Relaxed structures from a DFT study of one Bi atom on free-standing pristine monolayer 1H-WSe2

They can include metastable forms and reference structures, such as a clean host or a free molecule. Learned potentials proposed many of the starting structures, and made any amorphous part.

A slab (BiSe54W27, net moment 1 μB), relaxed in r2SCAN+rVV10:
82
Lattice="14.8463 8.5715 0 -14.8463 8.5715 0 0 0 17" pbc="T T F"
Se -1.65 0.952 5.257
Se 1.648 0.952 5.257
Se -6.601 3.81 5.256
Se -3.301 3.811 5.255
Se -0.001 3.807 5.258
Se 3.299 3.811 5.255
Se 6.598 3.81 5.256
Se -11.55 6.668 5.258
Se -8.25 6.667 5.257
Se -4.95 6.667 5.256
Se -1.651 6.665 5.257
Se 1.648 6.665 5.257
Se 4.948 6.667 5.256
Se 8.248 6.667 5.257
Se 11.548 6.668 5.258
Se -9.897 9.523 5.255
Se -6.599 9.524 5.256
Se -3.3 9.523 5.256
Se -0.001 9.522 5.256
Se 3.298 9.523 5.256
Se 6.597 9.524 5.256
Se 9.895 9.523 5.255
Se -4.949 12.382 5.257
Se -1.652 12.38 5.255
Se 1.65 12.38 5.255
Se 4.947 12.382 5.257
Se -0.001 15.239 5.257
W -3.303 1.906 6.918
W -0.001 1.904 6.926
W 3.301 1.906 6.918
W -8.25 4.762 6.923
W -4.951 4.763 6.922
W -1.651 4.761 6.923
W 1.649 4.761 6.923
W 4.949 4.763 6.922
W 8.248 4.762 6.923
W -13.199 7.62 6.926
W -9.899 7.62 6.923
W -6.6 7.619 6.922
W -3.301 7.619 6.922
W -0.001 7.618 6.923
W 3.298 7.619 6.922
W 6.598 7.619 6.922
W 9.897 7.62 6.923
W 13.197 7.62 6.926
W -8.248 10.477 6.922
W -4.949 10.476 6.922
W -1.651 10.475 6.922
W 1.649 10.475 6.922
W 4.947 10.476 6.922
W 8.246 10.477 6.922
W -3.299 13.333 6.923
W -0.001 13.33 6.918
W 3.297 13.333 6.923
Se -1.655 0.955 8.588
Se 1.653 0.955 8.588
Se -6.6 3.81 8.588
Se -3.302 3.809 8.588
Se -0.001 3.809 8.591
Se 3.3 3.809 8.588
Se 6.598 3.81 8.588
Se -11.549 6.667 8.591
Se -8.249 6.667 8.589
Se -4.95 6.667 8.588
Se -1.651 6.666 8.589
Se 1.649 6.666 8.589
Se 4.948 6.667 8.588
Se 8.247 6.667 8.589
Se 11.546 6.667 8.591
Se -9.898 9.525 8.588
Se -6.599 9.524 8.588
Se -3.3 9.523 8.588
Se -0.001 9.523 8.588
Se 3.298 9.523 8.588
Se 6.597 9.524 8.588
Se 9.896 9.525 8.588
Se -4.949 12.381 8.589
Se -1.65 12.38 8.588
Se 1.647 12.38 8.588
Se 4.947 12.381 8.589
Se -0.001 15.233 8.588
Bi -0.003 0.007 11.745

A slab (BiSe54W27, net moment 1 μB), relaxed in r2SCAN+rVV10:
82
Lattice="14.8463 8.5715 0 -14.8463 8.5715 0 0 0 17" pbc="T T F"
Se -1.65 0.953 5.216
Se 1.647 0.953 5.216
Se -6.601 3.81 5.216
Se -3.301 3.81 5.215
Se -0.002 3.809 5.216
Se 3.298 3.81 5.215
Se 6.597 3.81 5.216
Se -11.549 6.667 5.216
Se -8.25 6.667 5.216
Se -4.951 6.667 5.216
Se -1.652 6.667 5.216
Se 1.649 6.667 5.216
Se 4.948 6.667 5.216
Se 8.247 6.667 5.217
Se 11.546 6.667 5.216
Se -9.899 9.525 5.216
Se -6.6 9.525 5.216
Se -3.301 9.524 5.217
Se -0.002 9.524 5.217
Se 3.298 9.524 5.217
Se 6.597 9.524 5.216
Se 9.896 9.525 5.216
Se -4.95 12.381 5.217
Se -1.651 12.381 5.216
Se 1.648 12.381 5.217
Se 4.947 12.381 5.216
Se -0.002 15.238 5.215
W -3.301 1.906 6.881
W -0.001 1.905 6.884
W 3.298 1.906 6.881
W -8.25 4.762 6.882
W -4.951 4.763 6.882
W -1.652 4.762 6.881
W 1.649 4.762 6.881
W 4.948 4.763 6.882
W 8.247 4.763 6.883
W -9.9 7.62 6.882
W -6.6 7.62 6.882
W -3.301 7.62 6.882
W -0.002 7.619 6.882
W 3.298 7.62 6.883
W 6.597 7.62 6.883
W 9.897 7.62 6.882
W 13.196 7.619 6.881
W -8.249 10.477 6.882
W -4.95 10.477 6.883
W -1.651 10.476 6.883
W 1.648 10.476 6.883
W 4.947 10.477 6.883
W 8.246 10.477 6.882
W -3.3 13.334 6.883
W -0.002 13.333 6.882
W 3.297 13.334 6.882
W 1.648 16.19 6.881
Se 1.65 0.952 8.546
Se -6.6 3.81 8.548
Se -3.301 3.81 8.549
Se -0.002 3.811 8.547
Se 3.298 3.81 8.549
Se 6.597 3.81 8.548
Se -11.549 6.667 8.548
Se -8.25 6.668 8.548
Se -4.951 6.667 8.548
Se -1.652 6.667 8.548
Se 1.648 6.666 8.548
Se 4.948 6.667 8.548
Se 8.247 6.668 8.548
Se 11.546 6.667 8.548
Se -9.899 9.525 8.548
Se -6.6 9.524 8.548
Se -3.301 9.524 8.548
Se -0.002 9.523 8.548
Se 3.298 9.524 8.549
Se 6.597 9.524 8.548
Se 9.896 9.525 8.548
Se 13.194 9.524 8.547
Se -4.95 12.382 8.549
Se -1.651 12.381 8.549
Se 1.648 12.381 8.548
Se 4.947 12.382 8.548
Se -0.001 15.238 8.549
Bi 0.036 1.872 11.785

A slab (BiSe54W27, net moment 1 μB), relaxed in r2SCAN+rVV10:
82
Lattice="14.8463 8.5715 0 -14.8463 8.5715 0 0 0 17" pbc="T T F"
Se 12.669 9.21 6.429
Se 1.655 6.939 6.727
Se -9.665 9.393 6.727
Se 0.051 4.078 6.823
Se -11.473 6.63 6.812
Se -8.175 6.593 6.826
Se -4.91 6.62 6.838
Se 8.14 6.603 6.824
Se 4.891 6.659 6.832
Se -1.643 6.76 6.807
Se -12.95 9.436 6.823
Se 9.7 9.44 6.815
Se -6.529 9.464 6.821
Se -3.294 9.532 6.824
Se 6.516 9.496 6.82
Se -0.027 9.627 6.825
Se 3.284 9.617 6.821
Se -8.285 12.335 6.832
Se -5.016 12.324 6.819
Se 8.251 12.336 6.824
Se -1.69 12.404 6.824
Se 1.629 12.437 6.838
Se 4.958 12.384 6.823
Se -3.466 15.108 6.82
Se -3.281 3.748 6.878
Se 3.235 3.773 6.895
Se -0.042 15.275 6.871
Bi -0.805 1.461 8.5
W 1.436 2.737 8.5
W -4.95 4.708 8.5
W 4.933 4.753 8.5
W -1.679 4.913 8.5
W 1.65 5.247 8.5
W 9.761 7.54 8.5
W 12.964 7.511 8.5
W -9.793 7.563 8.5
W -6.55 7.571 8.5
W -3.28 7.642 8.5
W 6.521 7.595 8.5
W 0.005 7.743 8.5
W 3.281 7.73 8.5
W -11.133 10.234 8.5
W 11.331 10.31 8.5
W -8.166 10.405 8.5
W -4.941 10.443 8.5
W 8.134 10.438 8.5
W -1.678 10.522 8.5
W 1.632 10.544 8.5
W 4.924 10.503 8.5
W -6.658 13.277 8.5
W -3.391 13.251 8.5
W 3.326 13.34 8.5
W 6.623 13.286 8.5
W -0.049 13.357 8.5
W 1.744 16.093 8.5
Se -3.281 3.748 10.122
Se 3.235 3.773 10.105
Se -0.042 15.275 10.129
Se 0.051 4.078 10.178
Se -11.472 6.63 10.187
Se -8.175 6.593 10.173
Se -4.91 6.62 10.161
Se 8.14 6.604 10.176
Se 4.891 6.659 10.168
Se -1.643 6.76 10.193
Se -12.95 9.436 10.177
Se 9.699 9.44 10.185
Se -6.529 9.464 10.178
Se -3.295 9.532 10.176
Se 6.516 9.496 10.18
Se -0.027 9.627 10.174
Se 3.284 9.617 10.179
Se -8.285 12.335 10.168
Se -5.016 12.324 10.181
Se 8.251 12.336 10.175
Se -1.69 12.404 10.176
Se 1.629 12.437 10.161
Se 4.958 12.384 10.176
Se -3.466 15.108 10.18
Se 1.655 6.94 10.272
Se -9.665 9.393 10.273
Se 12.669 9.21 10.571

A slab (BiSe54W27, net moment 1 μB), relaxed in r2SCAN+rVV10:
82
Lattice="14.8463 8.5715 0 -14.8463 8.5715 0 0 0 17" pbc="T T F"
Se -1.651 0.964 5.253
Se 1.649 0.96 5.257
Se -6.6 3.82 5.255
Se -3.301 3.82 5.254
Se -0.001 3.818 5.255
Se 3.298 3.818 5.255
Se 6.598 3.82 5.254
Se -11.549 6.676 5.256
Se -8.247 6.676 5.253
Se -4.949 6.677 5.254
Se -1.651 6.676 5.254
Se 1.649 6.676 5.254
Se 4.948 6.676 5.254
Se 8.246 6.677 5.254
Se 11.545 6.676 5.253
Se -9.898 9.536 5.253
Se -6.598 9.535 5.254
Se -3.299 9.535 5.255
Se -0.002 9.533 5.253
Se 3.3 9.533 5.253
Se 6.596 9.535 5.255
Se 9.896 9.535 5.254
Se -4.948 12.392 5.255
Se -1.649 12.392 5.257
Se 1.649 12.392 5.256
Se 4.946 12.392 5.257
Se 0 15.248 5.256
W -3.301 1.915 6.92
W -0.001 1.914 6.922
W 3.299 1.914 6.922
W -8.25 4.773 6.921
W -4.95 4.772 6.92
W -1.651 4.772 6.92
W 1.649 4.771 6.921
W 4.948 4.772 6.92
W 8.247 4.773 6.92
W -13.198 7.628 6.924
W -9.895 7.631 6.917
W -6.598 7.63 6.92
W -3.3 7.629 6.92
W -0.001 7.628 6.92
W 3.299 7.628 6.92
W 6.597 7.629 6.92
W 9.896 7.63 6.92
W 13.193 7.631 6.917
W -8.248 10.487 6.92
W -4.949 10.487 6.921
W -1.649 10.487 6.921
W 1.649 10.483 6.916
W 4.947 10.487 6.921
W 8.246 10.487 6.921
W -3.299 13.345 6.921
W 0 13.344 6.924
W 3.297 13.344 6.924
Se -1.652 0.962 8.586
Se 1.649 0.962 8.59
Se -6.599 3.82 8.587
Se -3.3 3.82 8.586
Se -0.001 3.819 8.587
Se 3.299 3.819 8.587
Se 6.598 3.82 8.586
Se -11.544 6.679 8.587
Se -8.248 6.678 8.586
Se -4.949 6.677 8.586
Se -1.65 6.676 8.586
Se 1.649 6.676 8.586
Se 4.948 6.676 8.586
Se 8.247 6.677 8.586
Se 11.546 6.678 8.586
Se -9.897 9.534 8.586
Se -6.599 9.534 8.586
Se -3.299 9.534 8.587
Se 0 9.533 8.586
Se 3.297 9.533 8.586
Se 6.597 9.534 8.587
Se 9.896 9.534 8.586
Se -4.949 12.392 8.587
Se -1.65 12.391 8.59
Se 1.649 12.386 8.587
Se 4.948 12.391 8.59
Se -0.005 15.251 8.587
Bi 1.649 14.294 11.747

A slab (BiSe54W27, net moment 1 μB), relaxed in r2SCAN+rVV10:
82
Lattice="14.8463 8.5715 0 -14.8463 8.5715 0 0 0 17" pbc="T T F"
Bi 0.005 0.005 5.251
Se -1.655 0.955 8.415
Se 1.653 0.955 8.415
Se -6.6 3.81 8.415
Se -3.302 3.809 8.416
Se -0.001 3.809 8.412
Se 3.3 3.809 8.416
Se 6.598 3.81 8.416
Se -11.548 6.667 8.412
Se -8.249 6.667 8.415
Se -4.95 6.667 8.415
Se -1.651 6.666 8.415
Se 1.649 6.666 8.415
Se 4.948 6.667 8.415
Se 8.248 6.667 8.415
Se 11.547 6.667 8.412
Se -9.898 9.525 8.416
Se -6.599 9.524 8.415
Se -3.3 9.523 8.415
Se -0.001 9.523 8.415
Se 3.298 9.523 8.415
Se 6.597 9.524 8.415
Se 9.896 9.525 8.416
Se -4.949 12.381 8.415
Se -1.649 12.38 8.416
Se 1.648 12.38 8.416
Se 4.947 12.381 8.415
Se -0.001 15.233 8.415
W -3.303 1.906 10.085
W -0.001 1.904 10.078
W 3.301 1.906 10.085
W -8.249 4.762 10.081
W -4.95 4.763 10.082
W -1.651 4.761 10.08
W 1.649 4.761 10.08
W 4.949 4.763 10.082
W 8.248 4.762 10.081
W -13.199 7.62 10.078
W -9.899 7.62 10.08
W -6.599 7.62 10.081
W -3.3 7.619 10.081
W -0.001 7.618 10.081
W 3.299 7.619 10.081
W 6.598 7.619 10.081
W 9.897 7.62 10.08
W 13.197 7.62 10.078
W -8.248 10.477 10.082
W -4.949 10.476 10.081
W -1.651 10.475 10.082
W 1.649 10.475 10.082
W 4.947 10.476 10.081
W 8.246 10.477 10.082
W -3.299 13.333 10.08
W -0.001 13.33 10.085
W 3.297 13.334 10.08
Se -1.649 0.952 11.746
Se 1.648 0.952 11.746
Se -6.6 3.81 11.747
Se -3.3 3.811 11.749
Se -0.001 3.807 11.745
Se 3.299 3.811 11.749
Se 6.599 3.81 11.747
Se -11.55 6.668 11.745
Se -8.25 6.667 11.746
Se -4.95 6.667 11.747
Se -1.65 6.665 11.746
Se 1.649 6.666 11.746
Se 4.949 6.667 11.747
Se 8.248 6.667 11.746
Se 11.548 6.668 11.745
Se -9.897 9.523 11.749
Se -6.598 9.524 11.747
Se -3.3 9.523 11.747
Se -0.001 9.523 11.747
Se 3.299 9.523 11.747
Se 6.597 9.524 11.747
Se 9.895 9.523 11.749
Se -4.949 12.382 11.746
Se -1.652 12.38 11.749
Se 1.65 12.38 11.749
Se 4.947 12.382 11.746
Se -0.001 15.239 11.746
